Relaxed structures from a DFT study of CH3F adsorbed on Ni/Si-terminated NiSi(010) (axes b < a < c)

They can include metastable forms and reference structures, such as a clean host or a free molecule. Learned potentials proposed many of the starting structures, and made any amorphous part.

A slab (CFH3Ni40Si40), relaxed in rev-vdW-DF2 with the first 32 atoms held:
85
Lattice="11.2008 0 0 -5.6004 10.3126 0 0 0 25" pbc="T T F"
Ni 1.742 0.04 6
Ni 7.342 0.04 6
Si -0.473 0.931 6
Si 5.128 0.931 6
Ni 1.058 2.618 6
Ni 6.659 2.618 6
Si 3.273 3.509 6
Si 8.873 3.509 6
Ni 1.742 5.196 6
Ni 7.343 5.196 6
Si -0.473 6.087 6
Si 5.128 6.087 6
Ni 1.058 7.774 6
Ni 6.659 7.774 6
Si -2.328 8.666 6
Si 3.273 8.666 6
Si 2.328 1.647 7.682
Si 7.928 1.647 7.682
Ni -1.058 2.538 7.682
Ni 4.542 2.538 7.682
Si 0.473 4.225 7.682
Si 6.073 4.225 7.682
Ni -1.742 5.117 7.682
Ni 3.858 5.117 7.682
Si -3.273 6.803 7.682
Si 2.328 6.803 7.682
Ni -1.058 7.695 7.682
Ni 4.542 7.695 7.682
Si 0.473 9.382 7.682
Si 6.073 9.382 7.682
Ni -1.742 10.273 7.682
Ni 3.858 10.273 7.682
Si -0.462 0.938 9.348
Si 5.139 0.94 9.346
Si 3.264 3.515 9.348
Si 5.141 6.096 9.349
Si 3.266 8.676 9.349
Ni 1.747 0.049 9.354
Ni 7.346 0.05 9.355
Ni 1.056 2.629 9.35
Ni 6.659 2.632 9.356
Si 8.868 3.519 9.354
Ni 1.744 5.205 9.361
Ni 7.348 5.206 9.362
Si -0.47 6.098 9.358
Ni 1.056 7.787 9.365
Ni 6.662 7.787 9.36
Si -2.332 8.67 9.355
Si 2.331 1.647 11.04
Si 7.929 1.64 11.045
Ni -1.079 2.542 11.025
Ni 4.523 2.54 11.021
Si 0.473 4.199 11.036
Si 6.06 4.216 11.04
Ni -1.723 5.125 11.049
Ni 3.878 5.122 11.019
Si 2.355 6.807 11.034
Ni -1.081 7.709 11.049
Ni 4.533 7.707 11.016
Si 0.462 9.387 11.04
Si 6.067 9.387 11.039
Ni -1.728 10.287 11.02
Ni 3.878 10.287 11.024
Si -3.271 6.798 11.053
Ni 1.728 0.087 12.588
Ni 7.337 0.07 12.587
Ni 6.651 2.647 12.585
Ni 1.067 2.651 12.593
Ni 1.762 5.223 12.563
Ni 7.325 5.223 12.58
Si -0.344 6.076 12.611
Ni 1.08 7.819 12.569
Ni 6.648 7.817 12.582
Si -0.405 0.923 12.675
Si 5.197 0.91 12.673
Si 3.205 3.479 12.678
Si 8.78 3.484 12.665
Si 5.198 6.074 12.662
Si -2.428 8.67 12.663
Si 3.209 8.654 12.671
F -1.501 6.281 15.249
H 0.01 7.63 15.507
C -0.904 7.297 16.021
H -1.618 8.127 16.108
H -0.664 6.879 17.007

A slab (CFH3Ni40Si40), relaxed in rev-vdW-DF2 with the first 32 atoms held:
85
Lattice="11.2008 0 0 -5.6004 10.3126 0 0 0 25" pbc="T T F"
Ni 1.742 0.04 6
Ni 7.342 0.04 6
Si -0.473 0.931 6
Si 5.128 0.931 6
Ni 1.058 2.618 6
Ni 6.659 2.618 6
Si 3.273 3.509 6
Si 8.873 3.509 6
Ni 1.742 5.196 6
Ni 7.343 5.196 6
Si -0.473 6.087 6
Si 5.128 6.087 6
Ni 1.058 7.774 6
Ni 6.659 7.774 6
Si -2.328 8.666 6
Si 3.273 8.666 6
Si 2.328 1.647 7.682
Si 7.928 1.647 7.682
Ni -1.058 2.538 7.682
Ni 4.542 2.538 7.682
Si 0.473 4.225 7.682
Si 6.073 4.225 7.682
Ni -1.742 5.117 7.682
Ni 3.858 5.117 7.682
Si -3.273 6.803 7.682
Si 2.328 6.803 7.682
Ni -1.058 7.695 7.682
Ni 4.542 7.695 7.682
Si 0.473 9.382 7.682
Si 6.073 9.382 7.682
Ni -1.742 10.273 7.682
Ni 3.858 10.273 7.682
Si 5.145 0.941 9.344
Si 3.264 3.516 9.347
Si -0.461 6.095 9.348
Si -2.34 8.671 9.347
Ni 1.742 0.047 9.363
Ni 7.351 0.047 9.358
Si -0.464 0.935 9.353
Ni 1.055 2.631 9.355
Ni 6.661 2.632 9.356
Si 8.865 3.518 9.351
Ni 1.744 5.206 9.356
Ni 7.346 5.209 9.361
Si 5.137 6.102 9.351
Ni 1.06 7.787 9.355
Ni 6.656 7.788 9.355
Si 3.273 8.671 9.358
Si 7.937 1.64 11.045
Si 2.341 1.654 11.033
Ni -1.074 2.545 11.025
Ni 4.526 2.547 11.021
Si 0.461 4.222 11.04
Si 6.068 4.216 11.037
Ni -1.729 5.13 11.023
Ni 3.874 5.126 11.015
Si 2.326 6.797 11.045
Ni -1.076 7.702 11.013
Ni 4.524 7.699 11.05
Si 0.462 9.377 11.035
Ni -1.722 10.286 11.007
Ni 3.881 10.279 11.037
Si -3.272 6.812 11.056
Si 6.074 9.358 11.055
Ni 1.761 0.08 12.563
Ni 7.327 0.073 12.582
Ni 6.658 2.65 12.582
Ni 1.07 2.659 12.581
Ni 1.733 5.228 12.583
Ni 7.343 5.224 12.579
Si 5.214 6.058 12.649
Ni 1.044 7.809 12.583
Ni 6.681 7.81 12.629
Si -0.375 0.923 12.651
Si 5.195 0.915 12.662
Si 3.201 3.497 12.67
Si 8.793 3.486 12.668
Si -0.404 6.07 12.666
Si 3.17 8.647 12.667
Si -2.376 8.656 12.672
F 5.834 8.307 15.089
H -4.504 10.086 15.601
C -4.587 9.062 15.991
H -3.596 8.596 16.061
H 6.103 9.052 16.962

A slab (CFH3Ni40Si40), relaxed in rev-vdW-DF2 with the first 32 atoms held:
85
Lattice="11.2008 0 0 -5.6004 10.3126 0 0 0 25" pbc="T T F"
Ni 1.742 0.04 6
Ni 7.342 0.04 6
Si -0.473 0.931 6
Si 5.128 0.931 6
Ni 1.058 2.618 6
Ni 6.659 2.618 6
Si 3.273 3.509 6
Si 8.873 3.509 6
Ni 1.742 5.196 6
Ni 7.343 5.196 6
Si -0.473 6.087 6
Si 5.128 6.087 6
Ni 1.058 7.774 6
Ni 6.659 7.774 6
Si -2.328 8.666 6
Si 3.273 8.666 6
Si 2.328 1.647 7.682
Si 7.928 1.647 7.682
Ni -1.058 2.538 7.682
Ni 4.542 2.538 7.682
Si 0.473 4.225 7.682
Si 6.073 4.225 7.682
Ni -1.742 5.117 7.682
Ni 3.858 5.117 7.682
Si -3.273 6.803 7.682
Si 2.328 6.803 7.682
Ni -1.058 7.695 7.682
Ni 4.542 7.695 7.682
Si 0.473 9.382 7.682
Si 6.073 9.382 7.682
Ni -1.742 10.273 7.682
Ni 3.858 10.273 7.682
Si -0.463 0.939 9.349
Si 5.139 0.94 9.347
Si 8.864 3.514 9.349
Si -0.459 6.095 9.348
Si -2.336 8.675 9.349
Ni 7.348 0.049 9.356
Ni 1.744 0.05 9.357
Ni 1.057 2.631 9.355
Ni 6.657 2.631 9.352
Si 3.267 3.518 9.352
Ni 1.748 5.205 9.359
Ni 7.346 5.205 9.357
Si 5.133 6.099 9.357
Ni 1.062 7.787 9.361
Ni 6.656 7.787 9.363
Si 3.271 8.671 9.358
Si 2.332 1.647 11.043
Si 7.931 1.647 11.043
Ni -1.077 2.541 11.023
Ni 4.524 2.546 11.024
Si 0.46 4.216 11.036
Si 6.074 4.208 11.037
Ni -1.724 5.121 11.018
Ni 3.879 5.125 11.04
Si -3.252 6.802 11.037
Si 2.332 6.793 11.048
Ni -1.07 7.704 11.015
Si 0.461 9.387 11.037
Si 6.065 9.382 11.043
Ni -1.725 10.288 11.02
Ni 3.875 10.289 11.028
Ni 4.522 7.706 11.053
Ni 1.744 0.074 12.582
Ni 7.325 0.084 12.586
Ni 1.059 2.655 12.586
Ni 6.664 2.653 12.592
Ni 1.727 5.221 12.577
Ni 7.358 5.223 12.573
Si 5.244 6.072 12.634
Ni 1.045 7.81 12.572
Ni 6.681 7.815 12.574
Si -0.39 0.917 12.668
Si 5.192 0.924 12.673
Si 3.192 3.488 12.673
Si 8.803 3.481 12.678
Si -0.405 6.068 12.663
Si -2.391 8.653 12.667
Si 3.165 8.665 12.655
H 2.059 6.213 15.31
F 3.989 6.875 15.36
C 2.933 6.184 15.979
H 3.249 5.146 16.149
H 2.707 6.684 16.93

A slab (CFH3Ni40Si40), relaxed in rev-vdW-DF2 with the first 32 atoms held:
85
Lattice="11.2008 0 0 -5.6004 10.3126 0 0 0 25" pbc="T T F"
Ni 1.742 0.04 6
Ni 7.342 0.04 6
Si -0.473 0.931 6
Si 5.128 0.931 6
Ni 1.058 2.618 6
Ni 6.659 2.618 6
Si 3.273 3.509 6
Si 8.873 3.509 6
Ni 1.742 5.196 6
Ni 7.343 5.196 6
Si -0.473 6.087 6
Si 5.128 6.087 6
Ni 1.058 7.774 6
Ni 6.659 7.774 6
Si -2.328 8.666 6
Si 3.273 8.666 6
Si 2.328 1.647 7.682
Si 7.928 1.647 7.682
Ni -1.058 2.538 7.682
Ni 4.542 2.538 7.682
Si 0.473 4.225 7.682
Si 6.073 4.225 7.682
Ni -1.742 5.117 7.682
Ni 3.858 5.117 7.682
Si -3.273 6.803 7.682
Si 2.328 6.803 7.682
Ni -1.058 7.695 7.682
Ni 4.542 7.695 7.682
Si 0.473 9.382 7.682
Si 6.073 9.382 7.682
Ni -1.742 10.273 7.682
Ni 3.858 10.273 7.682
Si 5.139 0.938 9.348
Si 3.26 3.515 9.347
Si 5.145 6.097 9.344
Si 3.264 8.673 9.347
Ni 7.345 0.049 9.356
Ni 1.745 0.053 9.361
Si -0.463 0.946 9.351
Ni 1.056 2.632 9.355
Ni 6.66 2.631 9.355
Si 8.873 3.514 9.358
Ni 1.742 5.204 9.363
Ni 7.351 5.204 9.358
Si -0.464 6.091 9.354
Ni 1.055 7.787 9.355
Ni 6.66 7.788 9.356
Si -2.336 8.674 9.351
Si 7.926 1.64 11.045
Ni -1.077 2.542 11.05
Ni 4.524 2.546 11.012
Si 6.063 4.221 11.035
Ni -1.72 5.123 11.038
Ni 3.878 5.13 11.007
Si -3.264 6.797 11.045
Si 2.341 6.811 11.033
Ni -1.074 7.702 11.025
Ni 4.526 7.703 11.021
Si 0.461 9.379 11.04
Si 6.068 9.373 11.037
Ni -1.729 10.286 11.023
Ni 3.874 10.283 11.014
Si 2.328 1.656 11.056
Si 0.474 4.202 11.055
Ni 1.742 0.068 12.579
Ni 7.333 0.071 12.583
Si -0.387 0.901 12.649
Ni 1.081 2.654 12.629
Ni 6.644 2.653 12.583
Ni 1.762 5.237 12.562
Ni 7.327 5.229 12.582
Ni 1.07 7.815 12.581
Ni 6.658 7.806 12.582
Si 5.196 0.913 12.666
Si 3.224 3.5 12.672
Si 8.77 3.491 12.667
Si -0.375 6.079 12.651
Si 5.195 6.071 12.662
Si -2.408 8.643 12.668
Si 3.201 8.653 12.67
F 0.226 3.159 15.082
H 1.133 4.917 15.591
C 1.021 3.897 15.986
H 2 3.406 16.062
H 0.506 3.904 16.954

A slab (CFH3Ni40Si40), relaxed in rev-vdW-DF2 with the first 32 atoms held:
85
Lattice="11.2008 0 0 -5.6004 10.3126 0 0 0 25" pbc="T T F"
Ni 1.742 0.04 6
Ni 7.342 0.04 6
Si -0.473 0.931 6
Si 5.128 0.931 6
Ni 1.058 2.618 6
Ni 6.659 2.618 6
Si 3.273 3.509 6
Si 8.873 3.509 6
Ni 1.742 5.196 6
Ni 7.343 5.196 6
Si -0.473 6.087 6
Si 5.128 6.087 6
Ni 1.058 7.774 6
Ni 6.659 7.774 6
Si -2.328 8.666 6
Si 3.273 8.666 6
Si 2.328 1.647 7.682
Si 7.928 1.647 7.682
Ni -1.058 2.538 7.682
Ni 4.542 2.538 7.682
Si 0.473 4.225 7.682
Si 6.073 4.225 7.682
Ni -1.742 5.117 7.682
Ni 3.858 5.117 7.682
Si -3.273 6.803 7.682
Si 2.328 6.803 7.682
Ni -1.058 7.695 7.682
Ni 4.542 7.695 7.682
Si 0.473 9.382 7.682
Si 6.073 9.382 7.682
Ni -1.742 10.273 7.682
Ni 3.858 10.273 7.682
Si -0.461 0.942 9.348
Si 3.267 3.516 9.35
Si 8.865 3.517 9.348
Si 5.141 6.093 9.347
Si 3.263 8.673 9.349
Ni 1.749 0.049 9.364
Ni 7.343 0.049 9.36
Si 5.133 0.938 9.357
Ni 1.06 2.632 9.356
Ni 6.656 2.631 9.357
Ni 1.747 5.205 9.354
Ni 7.347 5.204 9.352
Si -0.463 6.098 9.35
Ni 1.056 7.787 9.359
Ni 6.66 7.787 9.359
Si -2.329 8.676 9.358
Si 2.335 1.65 11.046
Si 7.939 1.653 11.04
Ni -1.075 2.551 11.019
Ni 4.527 2.551 11.03
Si 0.469 4.224 11.039
Si 6.071 4.223 11.041
Ni -1.722 5.126 11.022
Ni 3.879 5.121 11.022
Si -3.273 6.785 11.04
Si 2.341 6.793 11.037
Ni -1.078 7.7 11.041
Ni 4.525 7.696 11.018
Si 0.469 9.371 11.046
Si 6.05 9.381 11.035
Ni 3.87 10.285 11.015
Ni -1.72 10.288 11.053
Ni 1.718 0.08 12.572
Ni 7.355 0.073 12.573
Ni 1.055 2.656 12.583
Ni 6.676 2.665 12.588
Ni 1.742 5.229 12.585
Ni 7.337 5.227 12.592
Ni 1.073 7.8 12.576
Ni 6.642 7.804 12.571
Si -2.447 8.65 12.634
Si -0.411 0.922 12.663
Si 5.235 0.933 12.651
Si 3.19 3.491 12.675
Si 8.809 3.498 12.677
Si -0.392 6.065 12.668
Si 5.197 6.063 12.671
Si 3.203 8.642 12.667
H 0.685 8.584 15.261
F -1.202 9.356 15.35
C -0.171 8.616 15.954
H -0.542 7.6 16.149
H 0.109 9.118 16.889
